Relaxed crystal structures

CuGeON (Pmc21), relaxed in HSE06:
{"group": "Pmc2_1", "cell": {"a": 3.074, "b": 6.705, "c": 5.228}, "sites": [["Cu", "2a", 0, 0.0102, 0], ["Ge", "2b", 0.5, 0.351, 0.3082], ["O", "2b", 0.5, 0.4276, 0.6311], ["N", "2a", 0, 0.204, 0.2605]]}

CuSiON (Pmc21), relaxed in HSE06:
{"group": "Pmc2_1", "cell": {"a": 2.92, "b": 6.529, "c": 5.231}, "sites": [["Cu", "2a", 0, 0.0012, 0], ["Si", "2b", 0.5, 0.3547, 0.2563], ["O", "2b", 0.5, 0.4928, 0.5129], ["N", "2a", 0, 0.2106, 0.2511]]}

CuSiON (Cmce), relaxed in HSE06:
{"group": "Cmce", "cell": {"a": 5.793, "b": 13.068, "c": 5.127}, "sites": [["Cu", "8d", 0.2398, 0, 0], ["Si", "8f", 0, 0.1786, 0.2882], ["O", "8f", 0, 0.2274, 0.5806], ["N", "8e", 0.25, 0.1074, 0.25]]}

CuSnON (Pmc21), relaxed in HSE06:
{"group": "Pmc2_1", "cell": {"a": 3.442, "b": 7, "c": 5.495}, "sites": [["Cu", "2a", 0, 0.008, 0], ["Sn", "2b", 0.5, 0.3355, 0.3085], ["O", "2b", 0.5, 0.4166, 0.6493], ["N", "2a", 0, 0.1828, 0.2574]]}

AgSnON (Pmc21), relaxed in HSE06:
{"group": "Pmc2_1", "cell": {"a": 3.416, "b": 7.408, "c": 5.874}, "sites": [["Ag", "2a", 0, 0.007, 0], ["Sn", "2b", 0.5, 0.3508, 0.2983], ["O", "2b", 0.5, 0.4309, 0.6154], ["N", "2a", 0, 0.205, 0.2564]]}

AgGeON (Pmc21), relaxed in HSE06:
{"group": "Pmc2_1", "cell": {"a": 3.08, "b": 7.109, "c": 5.525}, "sites": [["Ag", "2a", 0, 0.0093, 0], ["Ge", "2b", 0.5, 0.3647, 0.2991], ["O", "2b", 0.5, 0.4406, 0.6042], ["N", "2a", 0, 0.2267, 0.2603]]}
